Relaxed structures from a DFT study of the aqueous cleavage of the Si-O bond of Si(OH)3-OSi(OH)3 (a cluster model of SiO2) by F⁻; 4 further explicit waters

They can include metastable forms and fragments. Learned potentials proposed many of the starting structures.

The reactants' complex (1 F, 14 H, 11 O and 2 Si atoms, charge -1, singlet), relaxed in B3LYP-D4 in a continuum of water:
28
pbc="F F F"
O -0.706 2.333 1.552
Si 0.004 0.891 1.295
O 0.337 0.286 2.764
O 1.344 1.134 0.373
O -0.994 -0.116 0.484
Si -1.431 -0.981 -0.827
O -3.044 -0.807 -1.089
O -1.119 -2.556 -0.594
O -0.683 -0.437 -2.169
F 1.146 -3.037 0.426
O -1.643 3.414 -0.755
O 2.547 -1.069 -0.476
O 0.396 2.066 -2.041
O 0.926 -2.304 2.886
H -1.088 2.784 0.754
H 0.579 -0.682 2.832
H 1.828 0.312 0.057
H -3.652 -1.155 -0.42
H -0.22 -2.787 -0.192
H -0.325 0.483 -2.204
H -2.484 2.996 -0.999
H -0.976 3.016 -1.361
H 2.02 -1.856 -0.151
H 2.478 -1.098 -1.442
H 1.007 2.397 -2.716
H 0.939 1.869 -1.241
H 1.035 -2.621 1.941
H 1.778 -2.475 3.314

The products' complex (1 F, 14 H, 11 O and 2 Si atoms, charge -1, singlet), relaxed in B3LYP-D4 in a continuum of water:
28
pbc="F F F"
O 0.306 -2.074 -0.114
Si 1.295 -0.793 0.287
O 2.074 -0.425 -1.112
O 2.413 -1.319 1.388
O 0.462 0.414 0.916
Si -1.989 0.267 -1.726
O -1.373 -1.208 -2.029
O -1.439 1.375 -2.782
O -1.864 0.696 -0.172
F -3.566 0.199 -2.053
O -0.859 -0.275 3.129
O -1.238 -2.749 2.01
O 1.155 1.896 -2.284
O 1.029 2.893 0.2
H -0.254 -2.411 0.636
H 1.786 0.381 -1.602
H 2.951 -2.088 1.151
H -0.792 -1.625 -1.338
H -0.479 1.62 -2.697
H -0.956 0.6 0.284
H -0.316 0.044 2.351
H -0.256 -0.26 3.887
H -0.85 -3.442 2.565
H -1.137 -1.911 2.532
H 1.137 2.416 -1.433
H 1.716 2.39 -2.9
H 0.816 1.972 0.542
H 0.23 3.417 0.363

An intermediate (1 F, 14 H, 11 O and 2 Si atoms, charge -1, singlet), relaxed in B3LYP-D4 in a continuum of water:
28
pbc="F F F"
O 1.835 -1.022 -1.309
Si 1.637 -0.861 0.329
O 2.097 -2.25 1.066
O 2.666 0.256 0.934
O 0.095 -0.476 0.605
Si -1.443 -0.467 -0.152
O -1.95 0.788 0.852
O -1.728 -2.076 0.28
O -0.752 -0.114 -1.667
F -3.024 -0.441 -0.927
O -0.33 2.529 2.166
O 1.8 2.747 0.431
O 0.109 -4.045 0.605
O 0.614 2.275 -2.024
H 1.023 -0.754 -1.786
H 1.469 -3.002 0.92
H 2.42 1.204 0.749
H -2.856 1.083 0.683
H -2.586 -2.407 -0.024
H -1.392 -0.124 -2.395
H -0.85 3.335 2.299
H -0.94 1.902 1.7
H 1.386 2.638 -0.458
H 1.035 2.748 1.057
H -0.595 -3.361 0.461
H 0.206 -4.493 -0.249
H 0.102 1.442 -1.898
H -0.05 2.945 -2.248
